Relaxed point defects in CuBC4N4 (P-43m)

Each is one defect in a periodic cell, named by the atoms that it adds and removes. Nearby atoms may have rearranged, and its site needn't be the most stable one. Unless it was free, the lattice is the bulk crystal's, which may come from another functional.

Cd in place of one B atom (B7C32CdCu8N32, atomic moments summing to 1 μB), loosely relaxed in r2SCAN:
80
Lattice="10.7711 0 0 0 10.7711 0 0 0 10.7711" pbc="T T T"
Cu 10.723 5.377 0.054
N 4.42 4.235 0.561
N 9.575 9.318 0.871
C 3.682 3.445 0.98
N 6.482 1.131 1.106
N 1.111 6.49 1.113
N 4.256 9.613 1.055
N 9.522 4.422 1.221
N 10.174 1.316 1.315
N 6.594 6.406 1.253
C 0.575 1.367 1.368
C 9.021 8.754 1.712
C 3.576 8.983 1.749
C 7.127 1.806 1.792
C 1.763 7.166 1.789
C 8.883 3.711 1.875
C 7.257 7.013 1.977
Cd 2.453 2.097 2.105
B 7.981 2.743 2.747
B 2.649 8.113 2.692
B 8.223 7.94 2.791
C 3.704 0.971 3.428
N 1.689 3.553 3.589
C 7.016 3.631 3.634
C 1.709 9.049 3.558
C 8.876 1.863 3.716
C 9.213 7.122 3.69
C 3.55 7.239 3.653
C 7.406 8.886 3.737
N 4.443 0.552 4.217
N 1.02 9.719 4.206
C 1.238 4.31 4.337
N 6.354 4.304 4.303
N 4.211 6.585 4.343
N 9.517 1.209 4.425
N 9.939 6.574 4.402
N 6.813 9.531 4.489
Cu 10.732 0.045 5.378
Cu 5.288 5.433 5.441
Cu 0.331 5.477 5.482
Cu 5.657 10.647 5.497
N 6.59 1.246 6.41
N 1.112 1.118 6.485
N 6.483 6.514 6.521
N 9.676 9.648 6.498
N 4.208 4.35 6.598
N 9.919 4.414 6.578
N 1.254 6.663 6.668
N 4.537 9.688 6.713
C 7.247 1.975 7.02
C 9.193 3.702 7.126
C 1.763 1.793 7.164
C 7.16 7.179 7.184
C 9.003 8.985 7.168
C 3.547 3.659 7.251
C 1.897 7.345 7.344
C 3.757 9.12 7.348
B 8.206 2.798 7.944
B 2.643 2.695 8.117
B 8.087 8.085 8.089
B 2.805 8.256 8.25
C 9.015 1.725 8.757
C 7.382 3.74 8.889
C 3.568 1.754 8.992
C 8.995 7.169 9.002
C 7.194 9.009 9.006
C 1.696 3.556 9.051
C 3.756 7.361 9.122
C 1.901 9.165 9.155
N 9.576 0.887 9.319
N 6.788 4.49 9.535
N 4.247 1.06 9.624
N 1.003 4.2 9.72
N 9.663 6.502 9.674
N 4.534 6.729 9.696
N 6.537 9.682 9.68
N 1.199 9.813 9.804
Cu 5.641 5.509 10.661
Cu 10.525 10.664 10.66
Cu 5.383 0 10.769

Ni in place of one B atom (B7C32Cu8N32Ni, charge -1), relaxed in r2SCAN:
80
Lattice="10.7711 0 0 0 10.7711 0 0 0 10.7711" pbc="T T T"
Cu 5.387 -0.001 0.003
Cu 0.002 5.385 0.003
N 6.614 6.612 0.937
N 9.56 9.562 0.932
N 6.525 1.099 1.098
N 9.631 4.284 1.093
N 1.1 6.526 1.097
N 4.286 9.632 1.097
N 0.85 0.854 1.347
N 4.566 4.544 1.441
C 7.208 7.212 1.728
C 8.964 8.97 1.728
C 7.172 1.778 1.776
C 8.98 3.609 1.771
C 1.778 7.174 1.775
C 3.61 8.981 1.774
C 1.462 1.475 2.124
C 3.925 3.923 2.193
Ni 2.687 2.693 2.701
B 8.079 2.694 2.691
B 2.696 8.077 2.691
B 8.086 8.091 2.685
C 3.907 1.458 3.237
C 1.456 3.923 3.232
C 8.986 1.777 3.603
C 7.18 3.609 3.614
C 3.61 7.176 3.613
C 8.961 7.215 3.649
C 1.779 8.983 3.604
C 7.205 8.967 3.643
N 4.532 0.825 3.993
N 0.823 4.552 3.985
N 9.638 1.1 4.278
N 6.532 4.285 4.294
N 4.287 6.527 4.292
N 1.102 9.634 4.28
N 6.609 9.556 4.442
N 9.549 6.623 4.45
Cu 0.002 0 5.376
Cu 5.386 5.384 5.381
Cu 10.703 5.448 5.435
Cu 5.44 10.703 5.435
N 1.115 1.114 6.481
N 6.46 1.125 6.509
N 4.267 4.265 6.481
N 9.653 4.277 6.508
N 1.124 6.466 6.514
N 6.496 6.498 6.499
N 4.277 9.65 6.515
N 9.661 9.662 6.492
C 1.78 1.78 7.156
C 7.14 1.795 7.165
C 3.602 3.601 7.157
C 8.971 3.611 7.166
C 1.8 7.138 7.173
C 7.167 7.169 7.163
C 3.618 8.965 7.177
C 8.991 8.993 7.16
B 2.692 2.689 8.077
B 8.061 2.697 8.072
B 2.707 8.051 8.082
B 8.082 8.08 8.074
C 3.601 1.777 8.997
C 8.985 1.781 8.964
C 1.781 3.599 8.997
C 7.151 3.592 8.996
C 3.601 7.132 9
C 8.994 7.168 8.988
C 1.794 8.972 8.978
C 7.17 8.993 8.987
N 9.669 1.106 9.61
N 1.117 9.656 9.623
N 4.266 1.11 9.672
N 6.473 4.249 9.668
N 1.115 4.264 9.673
N 4.254 6.447 9.668
N 9.663 6.497 9.654
N 6.5 9.662 9.655
Cu 10.713 10.71 10.695
Cu 5.445 5.432 10.754

Ni in place of one B atom (B7C32Cu8N32Ni, charge -3), loosely relaxed in r2SCAN:
80
Lattice="10.7711 0 0 0 10.7711 0 0 0 10.7711" pbc="T T T"
Cu 0.006 5.353 0.013
Cu 5.373 10.767 0.012
N 4.281 4.251 0.68
N 0.83 0.823 0.934
N 9.455 9.423 0.93
N 6.514 1.078 1.111
N 9.622 4.277 1.103
N 1.09 6.502 1.103
N 4.284 9.612 1.104
N 6.455 6.487 1.186
C 3.607 3.622 1.423
C 1.498 1.535 1.603
C 7.161 1.757 1.788
C 8.971 3.6 1.779
C 1.76 7.157 1.782
C 8.859 8.864 1.751
C 3.6 8.97 1.781
C 7.075 7.122 1.931
Ni 2.578 2.646 2.57
B 8.071 2.678 2.693
B 2.672 8.07 2.691
B 8.001 8.055 2.781
C 3.682 1.663 3.645
C 8.972 1.765 3.614
C 7.153 3.599 3.594
C 1.575 3.776 3.591
C 3.597 7.166 3.601
C 1.762 8.981 3.606
C 8.911 7.206 3.729
C 7.161 9.009 3.695
N 4.391 1.016 4.337
N 9.622 1.093 4.295
N 6.505 4.283 4.265
N 0.931 4.503 4.268
N 4.284 6.522 4.273
N 1.09 9.634 4.284
N 6.583 9.68 4.442
N 9.558 6.623 4.494
Cu 0.007 0.008 5.38
Cu 5.384 5.386 5.379
Cu 5.486 0.036 5.497
Cu 10.733 5.529 5.495
N 1.114 1.105 6.508
N 4.29 4.286 6.522
N 6.514 6.497 6.502
N 1.143 6.573 6.526
N 9.662 9.652 6.494
N 6.564 1.166 6.552
N 9.721 4.398 6.613
N 4.42 9.708 6.609
C 1.903 7.189 7.145
C 1.796 1.779 7.156
C 7.211 1.895 7.177
C 3.619 3.604 7.173
C 9.089 3.645 7.225
C 7.183 7.161 7.175
C 9 8.98 7.167
C 3.679 9.054 7.212
B 2.701 2.689 8.081
B 8.151 2.745 8.094
B 2.781 8.1 8.066
B 8.091 8.073 8.092
C 8.967 1.708 8.933
C 3.741 7.237 8.95
C 1.779 8.915 8.949
C 3.614 1.764 8.981
C 1.777 3.599 8.984
C 7.313 3.693 9.015
C 8.997 7.15 8.998
C 7.17 8.97 9.013
N 9.512 0.862 9.507
N 0.952 9.461 9.549
N 4.282 1.072 9.624
N 1.086 4.267 9.628
N 6.711 4.456 9.646
N 4.511 6.631 9.567
N 9.661 6.475 9.666
N 6.495 9.633 9.683
Cu 10.556 10.498 10.606
Cu 5.5 5.465 10.696

Ni in place of one B atom (B7C32Cu8N32Ni, charge -2, atomic moments summing to 0.9 μB), relaxed in r2SCAN:
80
Lattice="10.7711 0 0 0 10.7711 0 0 0 10.7711" pbc="T T T"
Cu 0.004 5.363 0.007
Cu 5.378 10.764 0.005
N 4.367 4.165 0.66
N 0.758 0.938 0.873
N 9.477 9.422 0.964
N 6.512 1.081 1.107
N 9.627 4.277 1.103
N 1.1 6.491 1.106
N 4.275 9.628 1.106
N 6.413 6.465 1.212
C 3.708 3.477 1.344
C 1.424 1.682 1.488
C 7.161 1.762 1.781
C 8.978 3.598 1.778
C 1.769 7.153 1.779
C 8.858 8.854 1.761
C 3.595 8.976 1.777
C 7.054 7.109 1.929
Ni 2.592 2.639 2.557
B 8.07 2.681 2.691
B 2.68 8.068 2.69
B 7.989 8.037 2.776
C 8.978 1.772 3.611
C 7.164 3.604 3.6
C 3.595 7.16 3.606
C 1.766 8.983 3.597
C 3.785 1.839 3.727
C 1.474 3.584 3.694
C 8.913 7.197 3.72
C 7.147 8.996 3.682
N 9.627 1.096 4.29
N 6.517 4.289 4.272
N 4.277 6.509 4.277
N 1.096 9.643 4.271
N 4.47 1.187 4.421
N 0.851 4.321 4.361
N 6.551 9.679 4.401
N 9.586 6.609 4.454
Cu 0.003 0.002 5.38
Cu 5.384 5.382 5.38
Cu 5.503 0.031 5.497
Cu 10.73 5.534 5.5
N 1.105 1.104 6.508
N 4.284 4.292 6.523
N 6.502 6.501 6.5
N 1.175 6.574 6.487
N 9.662 9.649 6.496
N 6.587 1.143 6.566
N 4.386 9.732 6.576
N 9.704 4.448 6.659
C 1.906 7.2 7.129
C 1.783 1.78 7.158
C 7.222 1.886 7.183
C 3.612 3.611 7.175
C 7.173 7.161 7.174
C 8.997 8.984 7.173
C 3.676 9.065 7.2
C 9.086 3.671 7.253
B 2.698 2.686 8.078
B 8.158 2.742 8.098
B 2.781 8.108 8.057
B 8.088 8.068 8.088
C 8.966 1.696 8.933
C 3.727 7.238 8.95
C 1.782 8.915 8.95
C 3.607 1.759 8.983
C 1.778 3.593 8.993
C 7.326 3.698 9.012
C 9.005 7.162 9.001
C 7.174 8.974 9.008
N 9.495 0.832 9.491
N 4.277 1.071 9.628
N 1.094 4.262 9.643
N 6.735 4.48 9.627
N 4.463 6.614 9.589
N 0.975 9.465 9.572
N 9.671 6.493 9.672
N 6.498 9.63 9.682
Cu 10.542 10.48 10.603
Cu 5.504 5.468 10.669

Ni in place of one B atom (B7C32Cu8N32Ni, atomic moments summing to 2.8 μB), relaxed in r2SCAN:
80
Lattice="10.7711 0 0 0 10.7711 0 0 0 10.7711" pbc="T T T"
Cu 5.385 0 0
Cu 0 5.383 0.002
N 0.93 0.947 0.944
N 4.464 4.453 1.041
N 6.6 6.589 0.99
N 9.575 9.576 0.967
N 6.51 1.097 1.111
N 9.655 4.279 1.113
N 1.101 6.508 1.11
N 4.282 9.654 1.112
C 1.597 1.624 1.618
C 3.77 3.776 1.688
C 7.21 7.206 1.75
C 8.968 8.971 1.739
C 7.17 1.773 1.779
C 8.993 3.606 1.783
C 1.776 7.169 1.779
C 3.608 8.992 1.781
Ni 2.68 2.672 2.699
B 8.077 2.692 2.689
B 2.693 8.079 2.688
B 8.091 8.093 2.683
C 8.988 1.782 3.604
C 7.17 3.608 3.601
C 3.608 7.169 3.598
C 8.972 7.217 3.627
C 1.781 8.987 3.604
C 7.204 8.977 3.613
C 1.597 3.756 3.738
C 3.739 1.597 3.775
N 9.651 1.108 4.272
N 6.506 4.281 4.27
N 4.282 6.506 4.266
N 1.108 9.65 4.273
N 4.426 0.906 4.415
N 0.913 4.443 4.384
N 9.575 6.609 4.399
N 6.588 9.582 4.378
Cu 0.003 0.003 5.377
Cu 5.383 5.384 5.376
Cu 10.64 5.514 5.506
Cu 5.51 10.632 5.514
N 1.117 1.112 6.488
N 4.276 4.273 6.49
N 6.498 6.496 6.484
N 9.662 9.661 6.487
N 6.554 1.014 6.571
N 9.572 4.378 6.565
N 1.025 6.548 6.576
N 4.386 9.562 6.58
C 1.783 1.78 7.16
C 7.176 1.764 7.188
C 3.608 3.606 7.161
C 8.944 3.635 7.186
C 1.771 7.169 7.2
C 7.165 7.164 7.155
C 3.641 8.936 7.199
C 8.994 8.994 7.158
B 2.693 2.694 8.075
B 8.063 2.697 8.071
B 2.704 8.055 8.084
B 8.079 8.078 8.071
C 8.956 1.759 8.942
C 3.603 1.783 8.995
C 1.783 3.603 8.996
C 7.178 3.615 8.971
C 3.628 7.172 8.979
C 8.992 7.168 8.991
C 1.773 8.951 8.96
C 7.169 8.99 8.993
N 9.587 1.01 9.552
N 6.552 4.347 9.607
N 4.37 6.549 9.606
N 1.032 9.59 9.571
N 4.271 1.115 9.665
N 1.115 4.271 9.667
N 9.659 6.499 9.663
N 6.502 9.657 9.666
Cu 10.644 10.645 10.616
Cu 5.511 5.5 10.679

Co in place of one B atom (B7C32CoCu8N32), loosely relaxed in r2SCAN:
80
Lattice="10.7711 0 0 0 10.7711 0 0 0 10.7711" pbc="T T T"
Cu 5.341 5.333 0.004
N 6.502 6.483 1.008
N 9.674 9.655 1.003
N 6.532 1.077 1.085
N 9.623 4.303 1.082
N 1.078 6.532 1.082
N 4.303 9.625 1.085
N 1.102 1.1 1.152
N 4.28 4.279 1.158
C 7.175 7.16 1.662
C 8.999 8.985 1.66
C 7.182 1.763 1.755
C 8.97 3.622 1.752
C 1.76 7.185 1.751
C 3.619 8.974 1.754
C 1.723 1.723 1.92
C 3.657 3.656 1.925
B 8.084 8.076 2.56
B 8.077 2.693 2.666
B 2.689 8.078 2.665
Co 2.688 2.691 3.067
C 3.938 1.443 3.501
C 1.434 3.945 3.482
C 7.219 8.941 3.545
C 8.997 1.791 3.579
C 7.157 3.595 3.581
C 3.591 7.157 3.579
C 8.945 7.216 3.554
C 1.786 8.997 3.58
N 4.613 0.765 4.171
N 0.764 4.619 4.16
N 9.662 1.124 4.252
N 6.493 4.262 4.256
N 4.259 6.493 4.252
N 1.12 9.661 4.255
N 9.49 6.67 4.415
N 6.668 9.489 4.401
Cu 0.017 0.02 5.352
Cu 5.365 5.369 5.351
Cu 10.601 5.552 5.506
Cu 5.556 10.591 5.504
N 1.126 1.128 6.477
N 4.26 4.264 6.483
N 6.483 6.485 6.451
N 9.671 9.673 6.451
N 6.581 0.996 6.585
N 9.573 4.378 6.582
N 1.005 6.575 6.586
N 4.386 9.563 6.587
C 7.16 7.163 7.102
C 8.993 8.996 7.102
C 7.216 1.723 7.223
C 1.785 1.788 7.165
C 3.6 3.605 7.169
C 8.934 3.658 7.223
C 1.726 7.212 7.228
C 3.662 8.928 7.226
B 8.077 8.079 8.011
B 2.691 2.695 8.091
B 8.077 2.69 8.118
B 2.694 8.07 8.122
C 8.985 7.171 8.934
C 7.169 8.987 8.935
C 3.609 1.776 8.993
C 9.038 1.827 9.015
C 7.119 3.547 9.024
C 1.771 3.612 8.992
C 3.555 7.112 9.024
C 1.835 9.033 9.023
N 4.285 1.1 9.647
N 1.094 4.287 9.646
N 9.648 6.51 9.617
N 6.508 9.649 9.618
N 9.734 1.171 9.664
N 6.421 4.188 9.687
N 4.211 6.419 9.677
N 1.194 9.736 9.679
Cu 10.753 5.4 10.747
Cu 5.399 10.755 10.748
Cu 0.048 0.046 10.766

Co in place of one B atom (B7C32CoCu8N32, charge -2), loosely relaxed in r2SCAN:
80
Lattice="10.7711 0 0 0 10.7711 0 0 0 10.7711" pbc="T T T"
Cu 5.384 0.002 0.006
Cu 0.005 5.383 0.005
N 6.621 6.626 0.916
N 9.545 9.549 0.919
N 6.531 1.095 1.1
N 9.625 4.289 1.092
N 1.097 6.534 1.095
N 4.29 9.627 1.097
N 0.852 0.85 1.307
N 4.578 4.533 1.386
C 7.206 7.214 1.724
C 8.957 8.966 1.729
C 7.171 1.779 1.778
C 8.98 3.611 1.772
C 1.778 7.176 1.775
C 3.61 8.983 1.776
C 1.494 1.505 2.049
C 3.9 3.886 2.102
Co 2.69 2.693 2.691
B 8.079 2.695 2.691
B 2.695 8.078 2.692
B 8.081 8.088 2.688
C 3.869 1.489 3.325
C 1.489 3.893 3.301
C 8.986 1.78 3.604
C 7.177 3.61 3.61
C 3.61 7.175 3.611
C 1.779 8.983 3.605
C 8.954 7.215 3.657
C 7.205 8.963 3.65
N 4.52 0.824 4.048
N 0.825 4.554 4.018
N 9.631 1.099 4.281
N 6.535 4.289 4.292
N 4.29 6.531 4.29
N 1.099 9.628 4.283
N 9.536 6.631 4.47
N 6.617 9.545 4.461
Cu 0.005 0.005 5.375
Cu 5.383 5.381 5.378
Cu 10.705 5.449 5.439
Cu 5.444 10.7 5.446
N 1.11 1.109 6.498
N 6.48 1.093 6.53
N 4.27 4.27 6.49
N 9.647 4.3 6.523
N 1.095 6.483 6.528
N 6.492 6.498 6.501
N 4.307 9.635 6.54
N 9.661 9.665 6.495
C 1.779 1.779 7.164
C 7.152 1.785 7.172
C 3.602 3.602 7.159
C 8.976 3.611 7.169
C 1.79 7.145 7.177
C 7.165 7.168 7.165
C 3.623 8.961 7.188
C 8.991 8.995 7.162
B 2.693 2.69 8.079
B 8.069 2.695 8.069
B 2.701 8.052 8.082
B 8.081 8.08 8.074
C 3.604 1.778 8.995
C 8.98 1.773 8.961
C 1.783 3.601 8.998
C 7.166 3.604 8.98
C 3.601 7.141 8.994
C 8.994 7.167 8.986
C 1.779 8.966 8.972
C 7.169 8.994 8.987
N 9.651 1.076 9.6
N 6.5 4.289 9.636
N 4.279 6.466 9.649
N 1.081 9.638 9.608
N 4.274 1.107 9.66
N 1.114 4.27 9.665
N 9.664 6.496 9.652
N 6.498 9.664 9.653
Cu 5.452 5.437 10.732
Cu 10.707 10.704 10.692

Co in place of one B atom (B7C32CoCu8N32, charge -1, atomic moments summing to 2.7 μB), loosely relaxed in r2SCAN:
80
Lattice="10.7711 0 0 0 10.7711 0 0 0 10.7711" pbc="T T T"
N 6.569 6.558 0.895
N 9.601 9.592 0.89
N 0.955 0.957 1.054
N 6.513 1.097 1.098
N 9.644 4.282 1.1
N 4.434 4.432 1.068
N 1.094 6.517 1.098
N 4.278 9.648 1.1
C 7.197 7.192 1.628
C 8.969 8.965 1.625
C 1.605 1.612 1.761
C 7.169 1.776 1.768
C 8.985 3.607 1.771
C 3.776 3.779 1.772
C 1.77 7.174 1.768
C 3.601 8.99 1.77
B 8.082 8.081 2.552
B 8.076 2.69 2.682
B 2.69 8.078 2.682
Co 2.69 2.692 2.869
C 8.954 7.208 3.507
C 7.204 8.957 3.5
C 8.989 1.781 3.597
C 7.164 3.605 3.591
C 3.601 7.164 3.594
C 1.777 8.99 3.594
C 3.783 1.593 3.939
C 1.589 3.792 3.933
N 9.652 1.11 4.267
N 6.5 4.276 4.26
N 4.273 6.5 4.263
N 9.54 6.621 4.31
N 6.612 9.546 4.298
N 1.106 9.653 4.265
N 4.479 0.895 4.557
N 0.892 4.488 4.553
Cu 0.004 0.004 5.375
Cu 5.379 5.379 5.372
Cu 5.621 10.53 5.543
Cu 10.528 5.627 5.551
N 1.108 1.113 6.492
N 4.274 4.277 6.496
N 6.492 6.495 6.475
N 9.659 9.663 6.479
N 6.684 0.892 6.59
N 9.467 4.489 6.599
N 0.898 6.681 6.602
N 4.494 9.462 6.591
C 7.162 7.166 7.139
C 8.987 8.992 7.142
C 7.26 1.689 7.197
C 1.777 1.782 7.159
C 3.603 3.608 7.162
C 8.893 3.688 7.202
C 1.699 7.254 7.206
C 3.698 8.886 7.199
B 2.692 2.691 8.075
B 8.079 2.684 8.075
B 2.702 8.069 8.079
B 8.076 8.076 8.053
C 3.605 1.776 8.987
C 9.024 1.812 8.956
C 7.137 3.55 8.965
C 1.776 3.606 8.983
C 3.572 7.125 8.963
C 8.988 7.165 8.969
C 1.834 9.013 8.965
C 7.163 8.989 8.967
N 4.28 1.102 9.643
N 9.679 1.087 9.571
N 1.102 4.28 9.641
N 6.485 4.272 9.587
N 4.298 6.472 9.581
N 9.653 6.5 9.646
N 1.111 9.669 9.583
N 6.499 9.653 9.645
Cu 5.464 5.447 10.631
Cu 10.708 10.695 10.62
Cu 10.768 5.385 10.766
Cu 5.387 10.767 10.766

Co in place of one B atom (B7C32CoCu8N32, charge +1, atomic moments summing to 1.1 μB), loosely relaxed in r2SCAN:
80
Lattice="10.7711 0 0 0 10.7711 0 0 0 10.7711" pbc="T T T"
Cu 0.067 0.064 -0.001
Cu 5.321 5.315 0.013
N 6.493 6.471 0.994
N 9.685 9.666 0.989
N 6.545 1.091 1.063
N 9.615 4.285 1.058
N 1.097 6.542 1.056
N 4.29 9.613 1.064
N 1.109 1.108 1.176
N 4.275 4.267 1.182
C 7.17 7.159 1.63
C 8.999 8.99 1.628
C 7.186 1.769 1.746
C 8.969 3.614 1.744
C 1.768 7.187 1.742
C 3.613 8.971 1.747
C 1.725 1.727 1.951
C 3.653 3.651 1.954
B 8.082 8.078 2.52
B 8.077 2.693 2.666
B 2.689 8.078 2.665
Co 2.688 2.689 3.104
C 3.941 1.435 3.518
C 1.432 3.947 3.513
C 8.947 7.214 3.505
C 7.215 8.945 3.5
C 8.995 1.794 3.583
C 7.159 3.593 3.583
C 3.588 7.16 3.582
C 1.788 8.995 3.582
N 4.62 0.755 4.18
N 0.752 4.627 4.173
N 9.655 1.129 4.261
N 6.498 4.255 4.263
N 4.253 6.501 4.261
N 9.503 6.656 4.35
N 6.656 9.503 4.343
N 1.125 9.656 4.262
Cu 0.013 0.015 5.353
Cu 5.37 5.373 5.35
Cu 10.572 5.583 5.502
Cu 5.581 10.57 5.502
N 6.492 6.495 6.439
N 9.66 9.664 6.442
N 1.135 1.134 6.459
N 4.255 4.256 6.466
N 6.596 0.985 6.596
N 9.555 4.394 6.593
N 0.992 6.592 6.597
N 4.403 9.548 6.597
C 7.161 7.167 7.103
C 8.988 8.995 7.105
C 7.225 1.714 7.235
C 1.788 1.791 7.153
C 3.598 3.603 7.16
C 8.925 3.666 7.233
C 1.721 7.22 7.237
C 3.674 8.919 7.237
B 8.074 8.08 8.02
B 2.692 2.695 8.084
B 8.077 2.689 8.129
B 2.697 8.07 8.132
C 3.604 1.779 8.994
C 9.048 1.836 9.025
C 7.11 3.537 9.034
C 1.776 3.607 8.994
C 3.547 7.102 9.034
C 8.98 7.175 8.95
C 1.847 9.042 9.03
C 7.17 8.985 8.952
N 9.634 6.521 9.646
N 6.517 9.638 9.649
N 4.274 1.108 9.657
N 9.76 1.192 9.668
N 6.404 4.18 9.685
N 1.107 4.274 9.661
N 4.191 6.393 9.68
N 1.203 9.752 9.676
Cu 10.756 5.398 10.752
Cu 5.396 10.758 10.757

Fe in place of one B atom (B7C32Cu8FeN32, charge -1), loosely relaxed in r2SCAN:
80
Lattice="10.7711 0 0 0 10.7711 0 0 0 10.7711" pbc="T T T"
Cu 5.315 5.309 0.008
N 6.474 6.461 1.007
N 9.69 9.686 0.989
N 6.547 1.064 1.085
N 9.612 4.316 1.082
N 1.067 6.545 1.08
N 4.319 9.609 1.085
N 1.144 1.135 1.155
N 4.242 4.238 1.162
C 7.163 7.156 1.627
C 9.001 8.998 1.616
C 7.19 1.756 1.753
C 8.967 3.628 1.752
C 1.756 7.189 1.751
C 3.628 8.965 1.755
C 1.76 1.758 1.932
C 3.618 3.617 1.936
B 8.082 8.083 2.503
B 8.078 2.693 2.663
B 2.69 8.077 2.664
Fe 2.682 2.693 3.137
C 1.413 3.959 3.539
C 8.939 7.23 3.507
C 7.222 8.944 3.497
C 3.945 1.42 3.552
C 9.006 1.795 3.574
C 7.15 3.587 3.58
C 3.584 7.148 3.578
C 1.792 9.004 3.577
N 4.638 0.72 4.185
N 9.67 1.126 4.247
N 0.714 4.663 4.162
N 6.487 4.252 4.256
N 4.251 6.484 4.253
N 1.125 9.667 4.251
N 9.455 6.713 4.405
N 6.702 9.464 4.391
Cu 0.025 0.025 5.355
Cu 5.364 5.364 5.354
Cu 10.545 5.609 5.518
Cu 5.606 10.542 5.518
N 6.484 6.484 6.45
N 1.134 1.13 6.485
N 4.266 4.262 6.498
N 9.677 9.679 6.455
N 6.607 0.974 6.589
N 9.534 4.408 6.578
N 0.979 6.602 6.59
N 4.419 9.524 6.588
C 7.161 7.164 7.098
C 8.997 9 7.101
C 7.226 1.718 7.225
C 1.791 1.788 7.176
C 3.607 3.603 7.186
C 8.917 3.665 7.217
C 1.724 7.218 7.227
C 3.674 8.908 7.224
B 8.078 8.082 8.002
B 2.695 2.694 8.109
B 8.076 2.692 8.121
B 2.696 8.067 8.124
C 8.983 7.174 8.928
C 7.172 8.984 8.932
C 3.612 1.771 9.008
C 9.048 1.835 9.011
C 7.111 3.543 9.025
C 1.773 3.611 9.009
C 3.549 7.101 9.025
C 1.84 9.038 9.017
N 4.294 1.087 9.647
N 9.757 1.176 9.647
N 1.09 4.293 9.648
N 9.639 6.517 9.621
N 6.517 9.639 9.628
N 6.408 4.196 9.672
N 4.21 6.399 9.665
N 1.183 9.748 9.654
Cu 0.073 0.069 10.765
Cu 10.75 5.405 10.751
Cu 5.405 10.75 10.756

Fe in place of one B atom (B7C32Cu8FeN32, charge +1), loosely relaxed in r2SCAN:
80
Lattice="10.7711 0 0 0 10.7711 0 0 0 10.7711" pbc="T T T"
Cu 5.381 0.004 0.005
Cu 0.004 5.381 0.004
N 1.002 1.004 0.987
N 4.392 4.358 0.991
N 6.551 6.546 1.034
N 9.602 9.606 1.03
N 6.505 1.108 1.113
N 9.66 4.274 1.117
N 1.109 6.504 1.112
N 4.275 9.659 1.117
C 1.67 1.687 1.666
C 3.695 3.7 1.665
C 7.169 1.78 1.782
C 8.992 3.605 1.785
C 1.778 7.17 1.781
C 7.181 7.184 1.759
C 3.603 8.994 1.785
C 8.966 8.974 1.757
Fe 2.693 2.684 2.733
B 8.078 2.693 2.694
B 2.692 8.078 2.694
B 8.071 8.083 2.682
C 8.989 1.781 3.607
C 7.165 3.603 3.603
C 1.587 3.803 3.609
C 3.606 7.165 3.602
C 8.953 7.205 3.63
C 1.782 8.989 3.607
C 7.185 8.968 3.619
C 3.784 1.58 3.665
N 9.654 1.109 4.274
N 6.497 4.272 4.272
N 0.923 4.468 4.307
N 4.279 6.499 4.267
N 1.112 9.655 4.277
N 4.441 0.921 4.374
N 9.571 6.59 4.385
N 6.566 9.586 4.37
Cu 0.001 -0.001 5.381
Cu 5.386 5.385 5.38
Cu 10.679 5.482 5.463
Cu 5.48 10.668 5.496
N 1.121 1.116 6.476
N 4.269 4.266 6.474
N 9.608 4.344 6.544
N 6.499 6.501 6.484
N 9.654 9.657 6.488
N 6.561 1.024 6.568
N 1.039 6.551 6.553
N 4.364 9.586 6.578
C 1.786 1.782 7.15
C 7.191 1.761 7.193
C 3.603 3.602 7.15
C 8.979 3.615 7.179
C 1.769 7.176 7.192
C 7.164 7.167 7.16
C 3.629 8.957 7.206
C 8.988 8.992 7.163
B 2.694 2.693 8.071
B 8.086 2.692 8.079
B 2.694 8.065 8.092
B 8.076 8.078 8.082
C 3.602 1.783 8.992
C 8.974 1.755 8.969
C 1.78 3.603 8.986
C 7.197 3.629 8.968
C 3.624 7.173 8.984
C 8.989 7.165 9.003
C 1.759 8.959 8.979
C 7.162 8.992 9
N 9.602 1.016 9.594
N 6.564 4.362 9.596
N 4.357 6.54 9.611
N 1.025 9.594 9.603
N 4.27 1.115 9.662
N 1.111 4.271 9.656
N 9.656 6.498 9.675
N 6.495 9.658 9.673
Cu 5.451 5.44 10.706
Cu 10.707 10.707 10.702

Fe in place of one B atom (B7C32Cu8FeN32, charge -3, atomic moments summing to 3.1 μB), loosely relaxed in r2SCAN:
80
Lattice="10.7711 0 0 0 10.7711 0 0 0 10.7711" pbc="T T T"
Cu 5.367 0.02 0.02
Cu 0.008 5.379 0.01
N 0.941 0.915 0.847
N 4.592 4.43 0.969
N 6.626 6.65 0.995
N 9.53 9.594 1.004
N 6.493 1.119 1.12
N 9.664 4.257 1.099
N 1.128 6.493 1.101
N 4.259 9.667 1.112
C 1.634 1.596 1.503
C 3.872 3.742 1.589
C 7.162 1.788 1.786
C 8.996 3.598 1.776
C 1.787 7.161 1.779
C 7.203 7.243 1.803
C 3.594 8.998 1.782
C 8.945 9.012 1.814
Fe 2.717 2.665 2.611
B 8.082 2.697 2.693
B 2.691 8.076 2.693
B 8.075 8.121 2.753
C 8.991 1.79 3.61
C 7.175 3.613 3.603
C 3.604 7.169 3.605
C 1.776 8.983 3.605
C 3.736 1.558 3.746
C 1.613 3.776 3.66
C 8.965 7.231 3.67
C 7.186 8.982 3.7
N 9.651 1.118 4.283
N 6.515 4.284 4.278
N 0.933 4.46 4.328
N 4.276 6.507 4.276
N 1.103 9.643 4.278
N 9.582 6.608 4.423
N 4.379 0.879 4.453
N 6.57 9.575 4.478
Cu 5.395 5.395 5.37
Cu 10.76 10.761 5.372
Cu 10.655 5.508 5.495
Cu 5.48 10.624 5.586
N 1.095 1.093 6.51
N 4.283 4.282 6.492
N 9.598 4.355 6.523
N 6.507 6.518 6.468
N 9.627 9.647 6.461
N 6.523 1.027 6.6
N 1.031 6.52 6.571
N 4.363 9.564 6.642
C 3.606 3.605 7.143
C 8.976 3.607 7.147
C 1.775 1.771 7.157
C 7.157 1.791 7.191
C 1.777 7.131 7.208
C 3.605 8.934 7.245
C 7.098 7.115 7.286
C 9.033 9.056 7.282
B 8.082 2.705 8.048
B 2.693 2.691 8.055
B 2.678 8.027 8.108
B 8.07 8.084 8.104
C 8.95 1.747 8.917
C 7.242 3.669 8.939
C 9.029 7.133 8.938
C 7.118 9.039 8.942
C 3.602 1.788 8.981
C 1.781 3.608 8.967
C 3.622 7.163 8.998
C 1.71 8.887 8.974
N 9.547 0.965 9.524
N 1.112 4.28 9.634
N 6.656 4.446 9.563
N 4.405 6.573 9.609
N 0.929 9.495 9.569
N 4.267 1.125 9.658
N 9.664 6.499 9.686
N 6.486 9.673 9.691
Cu 5.607 5.57 10.629
Cu 10.573 10.589 10.584
